Relaxed structures from a DFT study of the reaction Si-O + HF → Si-F + H-O of one molecule with one Si-O bond in amorphous SiO2

They can include metastable forms, forms that only their symmetry keeps from distorting, and reference structures, such as a clean host or a free molecule. Many lattices were held, and may come from another functional. Learned potentials proposed many of the starting structures, and made any amorphous part.

A cell of the film with the gas or its products, at a minimum along the reaction's path (1 F, 1 H, 72 O and 36 Si atoms), relaxed in r2SCAN+rVV10:
110
Lattice="11.3752 -0.1831 0.0838 -0.1831 11.777 0.3769 0.0838 0.3769 11.9592" pbc="T T T"
O 2.408 0.192 0.302
Si 6.549 1.902 0.281
Si 2.926 10.519 0.496
Si 1.798 1.635 0.716
O 10.842 10.871 0.686
O 5.254 1.711 1.231
O 7.755 2.429 1.196
Si 3.917 5.667 1.331
O 0.365 1.701 1.456
O 4.538 4.211 1.627
O 2.79 2.304 1.796
Si 9.638 5.723 1.752
O 4.992 6.706 1.919
O 3.486 9.985 1.897
O 2.462 5.857 1.991
O 9.058 9.71 2.022
Si 4.314 2.695 2.116
O 11.207 5.58 2.119
Si 10.539 10.326 2.19
O 8.813 4.481 2.371
O 9.06 7.074 2.368
O 6.805 8.465 2.499
Si 8.318 2.966 2.601
O 0.207 9.367 2.579
Si 8.394 8.459 2.772
Si 10.96 1.285 2.928
O 9.533 1.988 2.949
Si 1.165 5.894 2.944
Si 5.633 7.53 3.12
O 10.585 11.456 3.358
Si 3.707 9.804 3.468
O 4.64 2.584 3.7
O 7.23 2.868 3.798
O 1.147 7.27 3.804
O 4.502 8.443 3.8
O 1.248 4.629 3.958
Si 0.901 8.861 3.962
O 4.604 11.038 4.002
O 0.386 2.106 4.103
O 2.275 9.688 4.199
O 6.258 6.577 4.265
O 8.738 8.667 4.328
Si 5.931 2.423 4.674
Si 0.371 3.573 4.802
O 10.236 3.986 5.009
O 7.076 10.53 5.061
O 5.983 0.905 5.224
O -0.015 9.182 5.234
Si 5.59 11.124 5.287
O 8.564 6.049 5.354
Si 8.02 9.344 5.595
Si 7.073 6.647 5.659
O 5.857 3.301 6.028
Si 9.4 4.866 6.075
O 0.949 3.402 6.304
F 3.189 5.479 6.269
O 7.146 8.149 6.263
O 4.952 10.184 6.438
O 9.18 9.851 6.587
H 2.356 5.466 6.704
Si 10.737 9.423 6.735
O 8.319 3.92 6.82
O 6.392 5.733 6.793
Si 6.725 4.17 7.073
O 10.452 5.528 7.108
O 2.691 11.133 7.161
O 0.094 10.885 7.29
O 2.944 8.514 7.383
Si 3.735 9.942 7.454
Si 0.633 2.618 7.668
O 10.859 8.138 7.704
O 1.542 1.3 7.8
O 10.444 1.932 7.872
O 1.339 6.49 8.014
Si 1.387 11.478 8.049
Si 11.092 6.601 8.126
O 6.453 3.887 8.63
Si 2.516 7.483 8.572
O 0.91 3.599 8.93
O 4.287 10.025 8.95
O 3.837 6.75 9.142
Si 9.944 1.29 9.277
O 8.361 0.977 9.363
O 1.585 10.787 9.499
O 10.368 6.458 9.559
O 1.781 8.207 9.83
O 10.553 11.686 9.97
Si 6.862 4.515 10.07
O 6.458 10.73 10.122
O 8.476 4.742 10.202
O 6.104 5.937 10.285
Si 5.052 9.983 10.346
O 10.448 2.241 10.492
Si 0.372 3.407 10.458
Si 4.783 6.86 10.464
Si 1.224 9.557 10.486
Si 9.824 5.495 10.735
O 5.207 8.412 10.75
Si 7.501 11.72 10.822
O 10.992 9.323 10.858
O 6.35 3.412 11.129
O 11.11 4.576 11.124
Si 10.259 10.722 11.247
O 1.627 2.878 11.327
O 8.654 10.73 11.397
O 4.253 10.888 11.425
O 7.001 0.845 11.594
O 3.903 6.306 11.704
O 1.947 9.811 11.903
O 9.481 6.246 12.115

A cell of the film with the gas or its products, at a minimum along the reaction's path (1 F, 1 H, 72 O and 36 Si atoms), relaxed in r2SCAN+rVV10:
110
Lattice="11.3752 -0.1831 0.0838 -0.1831 11.777 0.3769 0.0838 0.3769 11.9592" pbc="T T T"
O 2.391 0.213 0.256
Si 6.533 1.899 0.269
Si 2.908 10.537 0.478
Si 1.782 1.649 0.696
O 10.84 10.858 0.677
O 5.235 1.698 1.215
O 7.716 2.473 1.186
Si 3.9 5.654 1.314
O 0.344 1.705 1.425
O 4.517 4.197 1.617
O 2.771 2.289 1.798
Si 9.626 5.707 1.755
O 4.985 6.689 1.892
O 3.458 10.026 1.89
O 2.451 5.855 1.981
O 9.051 9.719 2.033
Si 4.296 2.679 2.104
O 11.197 5.55 2.108
Si 10.539 10.324 2.184
O 8.794 4.485 2.408
O 9.077 7.077 2.358
O 6.806 8.453 2.447
Si 8.298 2.965 2.6
O 0.2 9.361 2.572
Si 8.389 8.454 2.755
Si 10.947 1.289 2.902
O 9.509 1.972 2.917
Si 1.154 5.882 2.936
Si 5.627 7.536 3.075
O 10.592 11.458 3.346
Si 3.686 9.81 3.453
O 4.63 2.563 3.687
O 7.221 2.843 3.806
O 1.123 7.259 3.789
O 4.5 8.452 3.752
O 1.253 4.624 3.954
Si 0.886 8.849 3.956
O 4.577 11.042 4
O 0.372 2.115 4.07
O 6.255 6.596 4.233
O 2.265 9.666 4.197
O 8.694 8.633 4.324
Si 5.914 2.391 4.665
Si 0.377 3.568 4.798
O 10.24 3.983 5.016
O 7.044 10.503 5.05
O 5.967 0.881 5.231
O -0.037 9.174 5.222
O 8.549 6.025 5.347
Si 5.561 11.102 5.285
Si 7.075 6.647 5.62
Si 7.999 9.332 5.591
O 5.827 3.274 6.021
Si 9.399 4.856 6.078
O 0.955 3.359 6.287
F 3.652 5.908 6.313
O 7.141 8.126 6.277
O 4.923 10.149 6.422
H 4.572 5.856 6.533
O 9.162 9.859 6.564
O 6.315 5.705 6.713
Si 10.718 9.42 6.725
O 8.294 3.916 6.805
Si 6.708 4.143 7.05
O 10.408 5.523 7.136
O 2.679 11.132 7.15
O 0.08 10.881 7.278
O 2.908 8.516 7.399
Si 3.71 9.932 7.452
Si 0.635 2.611 7.663
O 10.814 8.138 7.695
O 1.532 1.286 7.816
O 10.44 1.93 7.874
Si 1.374 11.467 8.043
O 1.283 6.495 8.063
Si 11.057 6.607 8.142
O 6.418 3.913 8.607
Si 2.492 7.449 8.564
O 0.909 3.596 8.919
O 4.297 10.04 8.933
O 3.838 6.731 9.117
Si 9.949 1.285 9.28
O 8.364 0.972 9.372
O 1.578 10.759 9.482
O 10.297 6.487 9.564
O 1.821 8.19 9.86
O 10.553 11.676 9.966
Si 6.838 4.51 10.062
O 6.455 10.724 10.134
O 8.451 4.72 10.192
O 6.089 5.934 10.286
Si 5.042 9.983 10.338
Si 0.37 3.421 10.444
O 10.459 2.235 10.495
Si 4.762 6.856 10.452
Si 1.227 9.536 10.482
Si 9.791 5.493 10.726
O 5.184 8.409 10.739
O 10.993 9.307 10.848
Si 7.505 11.711 10.829
O 6.319 3.386 11.096
O 11.093 4.59 11.091
Si 10.262 10.706 11.237
O 1.629 2.921 11.326
O 8.657 10.714 11.394
O 4.24 10.889 11.414
O 7.016 0.84 11.606
O 3.882 6.293 11.688
O 1.931 9.821 11.904
O 9.439 6.209 12.123

A cell of the film with the gas or its products, at a minimum along the reaction's path (1 F, 1 H, 72 O and 36 Si atoms), relaxed in r2SCAN+rVV10:
110
Lattice="11.3752 -0.1831 0.0838 -0.1831 11.777 0.3769 0.0838 0.3769 11.9592" pbc="T T T"
Si 6.54 1.865 0.262
Si 2.854 10.711 0.389
Si 1.727 1.694 0.599
O 10.998 10.678 0.712
O 5.243 1.486 1.164
O 7.474 2.811 1.171
O 4.4 3.947 1.28
O 0.3 1.683 1.369
Si 4.046 5.508 1.395
Si 9.794 5.572 1.708
O 2.762 2.034 1.796
O 0.028 5.591 1.765
Si 4.286 2.507 1.995
O 9.155 9.559 2.035
O 3.012 10.606 1.99
O 2.626 5.753 2.104
Si 10.626 10.198 2.217
O 5.264 6.127 2.255
O 7.021 8.084 2.336
O 9.414 6.952 2.409
O 9.082 4.344 2.476
O 9.29 1.708 2.608
Si 8.275 2.956 2.552
O 4.464 8.571 2.647
O 0.289 9.276 2.672
Si 10.811 1.226 2.792
Si 8.563 8.253 2.756
Si 1.214 5.74 2.866
Si 5.64 7.523 2.946
Si 3.644 9.824 3.244
O 10.63 11.391 3.317
O 4.694 2.587 3.564
O 7.291 2.917 3.84
O 1.053 7.064 3.773
O 1.177 4.476 3.874
Si 0.971 8.656 4.004
O 11.364 1.979 4.116
O 4.62 10.785 4.095
O 2.447 9.295 4.189
O 8.775 8.504 4.327
O 5.785 7.3 4.537
Si 5.939 2.43 4.609
Si 0.187 3.59 4.777
O 7.136 10.429 4.929
O 8.022 5.918 4.971
O 6.043 0.882 5.055
O 10.171 4.219 5.098
O 0.124 8.983 5.329
Si 5.692 11.07 5.27
Si 8.124 9.316 5.553
Si 6.824 6.809 5.668
Si 9.054 5.056 5.905
O 5.733 3.299 5.971
O 0.862 3.319 6.222
O 7.364 8.155 6.416
O 9.316 10.01 6.38
O 5.272 10.32 6.64
O 6.117 5.815 6.723
Si 10.818 9.491 6.699
O 8.123 4.034 6.757
O 9.679 6.15 6.907
Si 6.528 4.262 7.019
O 0.292 10.959 7.086
O 2.948 11.183 7.175
O 3.318 8.578 7.383
Si 0.714 2.569 7.625
Si 4.009 10.036 7.586
F 2.816 6.118 7.734
O 1.681 1.294 7.762
O 10.552 1.87 7.933
O 10.712 8.398 7.885
Si 1.556 11.473 7.943
H 0.73 5.391 8.235
O 0.515 6.331 8.174
Si 10.453 6.826 8.151
Si 3.041 7.464 8.533
O 6.264 4.048 8.592
O 1.04 3.612 8.845
O 4.422 10.059 9.146
O 4.383 7.08 9.32
O 1.673 10.662 9.327
Si 10.127 1.269 9.376
O 8.551 0.987 9.493
O 9.613 6.657 9.532
O 1.981 8.065 9.641
Si 6.785 4.41 10.088
O 10.75 11.67 10.054
O 8.413 4.451 10.217
O 6.559 10.908 10.246
Si 1.404 9.421 10.325
Si 0.442 3.584 10.379
O 10.646 2.28 10.533
Si 5.217 10.087 10.545
Si 9.595 5.486 10.648
O 6.28 5.881 10.602
O 11.069 4.797 10.716
Si 5.126 7.026 10.731
O 11.179 9.212 10.777
O 6.223 3.16 10.954
O 5.579 8.57 11.043
Si 7.719 11.732 10.956
Si 10.447 10.596 11.239
O 1.625 3.242 11.429
O 8.834 10.627 11.383
O 4.393 10.976 11.631
O 2.14 9.81 11.724
O 2.349 0.741 11.768
O 7.356 0.856 11.809
O 4.101 6.566 11.895
O 9.359 6.044 12.14

A cell of the film after the reaction (1 F, 1 H, 72 O and 36 Si atoms), relaxed in r2SCAN+rVV10:
110
Lattice="11.3752 -0.1831 0.0838 -0.1831 11.777 0.3769 0.0838 0.3769 11.9592" pbc="T T T"
Si 6.526 1.893 0.253
Si 2.882 10.784 0.412
Si 1.733 1.744 0.654
O 10.967 10.764 0.759
O 5.222 1.493 1.135
O 7.438 2.848 1.173
O 4.424 3.942 1.266
Si 4.067 5.501 1.34
O 0.311 1.718 1.421
O 0.072 5.62 1.745
Si 9.838 5.582 1.675
O 2.767 2.064 1.858
Si 4.302 2.515 2.003
O 3.108 10.704 2.006
O 2.675 5.749 2.099
O 5.329 6.151 2.111
O 9.192 9.567 2.119
Si 10.646 10.251 2.265
O 9.14 4.331 2.425
O 9.428 6.947 2.394
O 7.051 8.115 2.426
O 9.261 1.685 2.549
Si 8.289 2.968 2.526
O 4.465 8.568 2.506
O 0.37 9.353 2.647
Si 10.789 1.268 2.821
Si 8.604 8.244 2.816
Si 1.255 5.763 2.851
Si 5.627 7.523 2.88
Si 3.737 9.832 3.2
O 10.647 11.433 3.38
O 4.752 2.587 3.559
O 1.123 7.114 3.719
O 7.341 2.944 3.842
O 1.185 4.525 3.888
Si 1.056 8.702 3.961
O 4.811 10.684 4.046
O 11.254 2.089 4.135
O 2.541 9.324 4.159
O 8.842 8.444 4.392
O 5.606 7.251 4.474
Si 5.999 2.41 4.595
Si 0.154 3.689 4.802
O 7.862 5.899 4.858
O 6.121 0.855 4.998
O 10.182 4.406 5.095
O 7.295 10.436 5.06
O 0.194 9.024 5.27
Si 5.809 11.037 5.267
Si 6.662 6.766 5.592
Si 8.161 9.197 5.638
Si 8.978 5.183 5.831
O 5.782 3.225 5.984
O 0.838 3.354 6.226
O 7.188 8.105 6.35
O 9.352 9.689 6.601
O 5.282 10.331 6.623
O 8.135 4.124 6.731
O 5.994 5.76 6.661
Si 10.929 9.333 6.741
O 9.401 6.441 6.771
Si 6.531 4.254 6.998
O 0.288 10.853 7.16
O 2.938 11.183 7.168
O 3.303 8.598 7.394
Si 0.711 2.601 7.633
Si 4.019 10.057 7.563
O 1.633 1.285 7.651
O 11.343 5.394 7.844
O 11.108 8.139 7.83
F 2.377 6.287 7.92
Si 1.549 11.471 7.947
O 10.54 1.948 7.98
Si 10.407 6.685 8.017
H 0.879 5.522 8.069
O 6.304 4.054 8.577
Si 2.992 7.577 8.607
O 1.183 3.486 8.918
O 4.43 10.068 9.123
O 4.341 7.04 9.27
Si 10.123 1.348 9.422
O 1.702 10.742 9.38
O 8.547 1.037 9.525
O 9.685 6.676 9.475
O 1.96 8.149 9.729
Si 6.827 4.433 10.067
O 10.745 11.746 10.102
O 8.454 4.489 10.198
O 6.568 10.912 10.243
Si 0.496 3.604 10.394
Si 1.39 9.524 10.392
O 6.296 5.909 10.547
Si 5.215 10.105 10.527
O 10.644 2.354 10.583
Si 9.664 5.508 10.604
O 11.152 4.848 10.664
Si 5.11 7.014 10.682
O 11.166 9.297 10.815
O 6.248 3.193 10.938
O 5.534 8.567 11.001
Si 7.708 11.763 10.965
Si 10.432 10.677 11.285
O 8.821 10.669 11.419
O 1.634 3.308 11.509
O 4.39 11.007 11.599
O 2.363 0.804 11.802
O 7.33 0.877 11.815
O 4.075 6.522 11.823
O 2.121 9.89 11.794
O 9.427 6.068 12.099

A cell of the film after the gas was taken out (72 O and 36 Si atoms), relaxed in r2SCAN+rVV10:
108
Lattice="11.3752 -0.1831 0.0838 -0.1831 11.777 0.3769 0.0838 0.3769 11.9592" pbc="T T T"
O 2.413 0.224 0.26
Si 6.542 1.905 0.276
Si 2.923 10.545 0.488
Si 1.798 1.658 0.698
O 10.853 10.874 0.687
O 5.246 1.707 1.225
O 7.732 2.471 1.19
Si 3.92 5.66 1.328
O 0.357 1.714 1.423
O 4.535 4.207 1.645
O 2.782 2.304 1.8
Si 9.637 5.709 1.776
O 4.999 6.7 1.908
O 3.479 10.038 1.898
O 2.464 5.866 1.983
O 9.068 9.725 2.033
Si 4.308 2.685 2.118
O 11.206 5.54 2.142
Si 10.551 10.337 2.193
O 8.789 4.493 2.42
O 9.098 7.086 2.371
O 6.824 8.457 2.461
Si 8.304 2.968 2.607
O 0.213 9.375 2.585
Si 8.409 8.464 2.765
Si 10.963 1.305 2.904
O 9.526 1.988 2.923
Si 1.173 5.892 2.948
Si 5.647 7.541 3.095
O 10.606 11.473 3.353
Si 3.706 9.822 3.461
O 4.633 2.56 3.701
O 7.225 2.831 3.808
O 1.148 7.274 3.796
O 4.514 8.461 3.763
O 1.299 4.645 3.981
Si 0.904 8.864 3.966
O 4.598 11.054 4.006
O 0.395 2.138 4.064
O 2.284 9.68 4.204
O 6.264 6.603 4.257
O 8.722 8.664 4.328
Si 5.92 2.399 4.681
Si 0.399 3.585 4.801
O 10.271 4.014 5.01
O 7.06 10.526 5.062
O -0.012 9.184 5.239
O 5.963 0.891 5.26
O 8.572 6.051 5.346
Si 5.575 11.114 5.297
Si 7.086 6.653 5.65
Si 8.015 9.348 5.596
O 5.832 3.301 6.021
Si 9.407 4.868 6.073
O 0.973 3.362 6.291
O 7.158 8.147 6.277
O 4.929 10.145 6.42
O 9.177 9.876 6.571
Si 10.728 9.427 6.736
O 8.312 3.901 6.773
O 6.385 5.725 6.764
Si 6.727 4.163 7.051
O 10.412 5.522 7.15
O 2.679 11.105 7.156
O 0.086 10.883 7.302
O 2.938 8.486 7.408
Si 3.725 9.918 7.455
Si 0.649 2.607 7.665
O 10.818 8.141 7.701
O 1.554 1.286 7.812
O 10.457 1.926 7.876
O 1.29 6.506 8.075
Si 1.386 11.466 8.055
Si 11.057 6.611 8.15
O 6.463 3.886 8.61
Si 2.49 7.459 8.601
O 0.926 3.595 8.918
O 4.308 10.037 8.935
O 3.822 6.71 9.135
Si 9.957 1.293 9.285
O 8.374 0.975 9.377
O 1.593 10.772 9.502
O 10.305 6.498 9.577
O 1.825 8.206 9.885
O 10.566 11.688 9.979
Si 6.858 4.502 10.059
O 6.466 10.72 10.143
O 8.469 4.723 10.212
O 6.1 5.925 10.271
Si 5.054 9.975 10.34
Si 0.385 3.427 10.443
O 10.467 2.25 10.494
Si 4.775 6.842 10.452
Si 1.232 9.555 10.505
Si 9.807 5.498 10.739
O 5.193 8.399 10.73
Si 7.511 11.716 10.834
O 10.998 9.32 10.863
O 6.329 3.393 11.105
O 11.118 4.601 11.089
O 1.643 2.925 11.324
Si 10.269 10.72 11.251
O 8.665 10.725 11.406
O 4.247 10.878 11.415
O 7.017 0.844 11.609
O 3.908 6.287 11.7
O 1.933 9.834 11.928
O 9.465 6.209 12.141

A cell of the film after the reaction (1 F, 1 H, 72 O and 36 Si atoms), relaxed in r2SCAN+rVV10:
110
Lattice="11.5768 0.2785 -0.1733 0.2785 11.6497 -0.3982 -0.1733 -0.3982 12.0152" pbc="T T T"
O 2.83 7.333 -0.168
O 5.226 8.616 -0.078
O 3.57 0.145 -0.017
Si 1.226 7.044 -0.019
O 0.3 8.387 0.109
Si 11.196 0.423 0.248
Si 0.262 3.139 0.539
Si 5.358 2.808 0.647
F 6.8 3.471 0.565
Si 3.837 8.296 0.688
O 11.474 1.905 0.822
O 3 9.688 0.832
O 10.875 10.951 0.848
O 1.784 3.437 0.99
O 9.395 8.631 0.982
Si 10.873 9.342 1.031
O 10.848 4.451 1.081
O 4.336 3.95 1.164
O 1.093 6.357 1.42
O 5.414 1.594 1.702
Si 2.97 3.715 2.034
O 7.08 7.571 1.964
O 9.297 6.212 2.109
O 4.345 7.668 2.088
Si 8.682 7.701 2.136
Si 10.396 5.101 2.478
O 11.337 9.149 2.578
O 3.216 2.4 2.949
Si 5.764 7.894 2.867
O 2.651 4.983 2.981
Si 1.444 6.069 2.958
Si 4.634 1.636 3.132
O 5.912 9.464 3.233
O 11.631 5.721 3.343
O 9.818 3.902 3.351
O 4.328 0.142 3.632
O 9.043 8.368 3.585
O 1.848 7.387 3.792
Si 10.404 9.187 3.916
O 5.588 2.532 4.066
O 5.717 6.917 4.139
Si 5.394 10.693 4.122
O 9.987 10.689 4.305
O 9.355 1.661 4.541
Si 9.356 3.273 4.734
O 6.625 11.5 4.775
O 7.83 3.771 4.937
O 11.3 8.483 5.062
Si 1.318 7.911 5.239
Si 6.32 3.312 5.263
O 4.462 10.078 5.265
Si 9.592 0.405 5.527
O 5.494 4.656 5.591
Si 5.683 6.273 5.613
O 2.051 9.266 5.713
O 10.337 3.738 5.957
O 1.674 6.702 6.241
O 7.146 6.602 6.262
Si 3.267 10.128 6.325
O 10.947 0.674 6.367
O 4.382 6.877 6.392
Si 6.771 0.656 6.505
O 6.409 2.233 6.471
O 8.364 0.377 6.604
O 2.537 0.003 6.985
Si 2.992 6.433 7.129
O 3.054 4.877 7.435
Si 10.101 3.923 7.569
O 8.776 4.828 7.625
Si 7.796 6.096 7.663
O 3.781 9.556 7.738
O 5.954 0.08 7.773
O 3.153 2.399 7.833
Si 10.917 1.114 7.927
Si 2.404 1.031 8.216
O 9.949 2.407 8.154
O 10.644 11.463 8.31
O 8.618 7.305 8.367
O 7.171 9.489 8.383
O 0.835 1.246 8.541
O 11.279 4.624 8.453
O 6.479 5.652 8.474
O 2.752 7.274 8.496
Si 3.263 3.811 8.608
Si 6.769 11.018 8.711
Si 3.598 8.56 8.987
Si 8.173 8.562 9.27
O 4.664 4.013 9.365
O 5.043 8 9.402
Si 9.583 11.138 9.477
O 7.838 0.116 9.608
O 3.098 0.524 9.574
O 2.093 3.925 9.712
O 9.426 9.519 9.684
Si 6.026 4.779 9.75
O 5.649 11.079 9.866
Si 0.547 4.255 10.018
O 7.233 3.771 10.075
O 2.83 9.316 10.187
O 7.366 8.021 10.576
Si 4.176 0.401 10.748
Si 5.834 7.509 10.721
O 0.51 5.679 10.821
H 7.344 3.38 10.949
O 5.753 5.895 10.915
O -0.025 3.053 10.963
O 9.873 0.231 11.168
O 4.795 1.826 11.213
O 1.105 10.821 11.432
Si 2.582 10.206 11.521

A cell of the film with the gas or its products, at a minimum along the reaction's path (1 F, 1 H, 72 O and 36 Si atoms), relaxed in r2SCAN+rVV10:
110
Lattice="11.7281 0.0129 -0.0083 0.0129 11.4017 0.174 -0.0083 0.174 11.5722" pbc="T T T"
Si 3.352 1.855 0.239
Si 11.439 8.811 0.198
Si 2.322 10.335 0.236
O 2.422 0.546 0.276
O 3.625 5.283 0.4
Si 5.22 5.421 0.529
O 0.76 9.984 0.508
O 8.791 6.45 0.766
O 7.841 11.191 0.948
O 11.306 3.376 0.976
H 7.269 3.697 1.086
O 3.203 9.478 1.305
O 10.843 8.031 1.499
O 5.838 9.484 1.499
O 3.826 2.452 1.676
F 7.781 3.64 1.876
Si 9.339 7.497 1.879
Si 7.323 9.996 1.916
O 8.336 8.752 1.99
O 5.455 5.693 2.105
Si 4.451 9.843 2.268
Si 0.027 3.718 2.489
O 4.319 11.416 2.505
O 1.565 3.289 2.725
Si 4.464 1.506 2.838
O 11.633 5.314 2.873
O 6.04 1.743 3.1
O 8.702 1.325 3.349
O 9.441 6.692 3.282
O 10.77 2.893 3.415
O 7.147 10.664 3.386
Si 4.924 5.539 3.645
Si 7.224 0.793 3.707
O 3.826 4.363 3.742
O 4.443 9.226 3.744
Si 2.662 3.257 3.924
Si 10.767 6.083 4.005
O 3.481 1.847 4.081
Si 9.444 2.499 4.189
O 4.164 6.797 4.308
O 8.326 3.646 4.392
O 6.271 5.341 4.508
O 11.457 7.341 4.78
Si 4.098 8.258 4.976
O 10.448 5.018 5.197
O 7.032 0.815 5.308
O 1.789 3.429 5.271
Si 7.281 4.424 5.339
O 2.623 8.656 5.53
O 9.928 1.981 5.638
O 9.568 8.822 5.997
O 6.36 3.315 6.081
Si 10.9 7.913 6.203
O 5.099 8.397 6.247
O 8.15 5.282 6.419
Si 6.716 1.808 6.537
Si 9.759 5.281 6.658
Si 2.115 3.713 6.814
O 2.338 5.319 6.918
O 0.393 8.675 6.932
Si 9.473 1.287 7.018
Si 2 8.832 7.015
O 9.362 11.127 6.958
O 10.339 6.704 7.133
Si 8.789 9.654 7.15
O 7.172 9.605 7.156
O 5.439 1.21 7.283
O 3.453 2.961 7.267
O 8.028 1.865 7.486
Si 5.771 8.919 7.625
O 10.163 4.172 7.747
O 2.346 10.251 7.712
O 0.923 3.254 7.789
O 2.721 7.697 7.96
O 10.596 1.62 8.124
Si 4.38 2.031 8.176
Si 2.273 6.182 8.272
Si 11.183 3.101 8.407
O 4.827 9.957 8.456
O 9.265 9.121 8.61
O 6.075 7.689 8.658
O 0.743 6.266 8.786
O 3.503 0.85 8.857
Si 3.409 10.633 8.886
O 5.245 3.015 9.163
O 3.095 5.398 9.435
O 7.869 6.186 9.915
O 11.258 3.275 10.002
O 8.448 11.234 10.034
Si 6.784 7.389 10.084
Si 8.835 9.652 10.07
O 10.43 6.253 10.345
Si 0.268 6.472 10.307
O 2.846 10.123 10.322
O 7.564 8.751 10.571
O 7.274 2.058 10.705
Si 5.838 2.764 10.651
O 0.548 7.97 10.828
Si 2.601 4.847 10.894
O 2.643 3.226 10.965
Si 9.032 5.799 10.968
O 10.106 9.537 11.04
Si 8.309 0.881 11.103
O 4.809 1.65 11.223
O 9.106 4.207 11.192
O 1.13 5.433 11.209
O 5.749 6.845 11.216
Si 10.333 3.144 11.327
O 9.697 1.653 11.448
O 5.897 4.174 11.529

A cell of the film with the gas or its products, at a minimum along the reaction's path (1 F, 1 H, 72 O and 36 Si atoms), relaxed in r2SCAN+rVV10:
110
Lattice="11.7281 0.0129 -0.0083 0.0129 11.4017 0.174 -0.0083 0.174 11.5722" pbc="T T T"
Si 3.363 1.883 0.246
Si 11.445 8.825 0.192
O 2.426 0.574 0.302
Si 2.323 10.364 0.251
O 3.584 5.371 0.407
Si 5.198 5.433 0.495
O 0.762 9.998 0.518
O 8.785 6.434 0.777
O 7.822 11.187 0.936
O 11.275 3.355 1.01
O 3.202 9.508 1.324
O 10.851 8.024 1.484
O 5.841 9.454 1.521
O 3.875 2.478 1.676
F 7.678 3.777 1.738
Si 9.35 7.487 1.869
Si 7.33 9.981 1.901
O 8.353 8.746 1.98
O 5.44 5.684 2.084
O 4.371 0.042 2.303
Si 4.46 9.861 2.276
Si 0.04 3.694 2.505
O 1.578 3.26 2.712
H 7.801 3.863 2.679
Si 4.506 1.528 2.832
O 11.646 5.287 2.898
O 6.08 1.754 3.133
O 9.457 6.679 3.276
O 8.713 1.344 3.372
O 7.182 10.648 3.376
O 10.81 2.865 3.474
Si 4.903 5.56 3.615
Si 7.244 0.764 3.715
O 3.8 4.394 3.751
O 4.421 9.286 3.77
Si 2.671 3.253 3.917
Si 10.776 6.073 4.015
O 3.516 1.859 4.075
Si 9.441 2.533 4.195
O 8.311 3.74 4.196
O 4.183 6.837 4.283
O 6.251 5.337 4.487
O 11.454 7.334 4.791
Si 4.095 8.283 4.98
O 10.45 5.004 5.208
O 7.061 0.746 5.314
O 1.78 3.415 5.255
Si 7.279 4.422 5.287
O 2.612 8.642 5.54
O 9.751 2.136 5.716
O 6.427 3.25 5.987
O 9.564 8.84 5.987
Si 10.886 7.92 6.205
O 5.098 8.421 6.251
O 8.155 5.23 6.383
Si 6.679 1.747 6.517
Si 9.758 5.274 6.668
Si 2.078 3.714 6.802
O 2.281 5.32 6.912
O 0.381 8.671 6.939
O 9.379 11.158 6.902
Si 1.989 8.821 7.024
Si 9.391 1.307 7.061
O 10.298 6.716 7.125
Si 8.795 9.688 7.136
O 5.33 1.196 7.155
O 7.176 9.635 7.161
O 3.42 2.988 7.275
O 7.918 1.773 7.561
Si 5.775 8.939 7.63
O 2.339 10.237 7.722
O 0.877 3.231 7.754
O 10.146 4.201 7.796
O 2.704 7.685 7.969
O 10.528 1.641 8.146
Si 4.352 2.022 8.138
Si 2.239 6.173 8.276
Si 11.161 3.105 8.427
O 4.825 9.969 8.465
O 9.285 9.171 8.596
O 6.086 7.706 8.653
O 3.476 0.854 8.838
O 0.707 6.265 8.785
Si 3.4 10.636 8.893
O 5.289 2.956 9.086
O 3.057 5.389 9.436
O 7.849 6.185 9.92
O 11.285 3.249 10.021
O 8.442 11.251 10.031
Si 6.781 7.401 10.088
Si 8.844 9.673 10.065
Si 0.241 6.491 10.308
O 2.847 10.146 10.338
O 10.399 6.302 10.35
Si 5.829 2.789 10.615
O 7.582 8.759 10.56
O 7.261 2.074 10.703
O 0.55 7.992 10.81
Si 2.577 4.88 10.918
O 2.626 3.261 11.01
Si 9.014 5.792 10.97
O 10.113 9.562 11.039
Si 8.287 0.898 11.101
O 4.792 1.671 11.182
O 9.13 4.205 11.154
O 1.092 5.447 11.214
O 5.74 6.89 11.225
Si 10.331 3.134 11.331
O 5.761 4.225 11.383
O 9.686 1.649 11.457
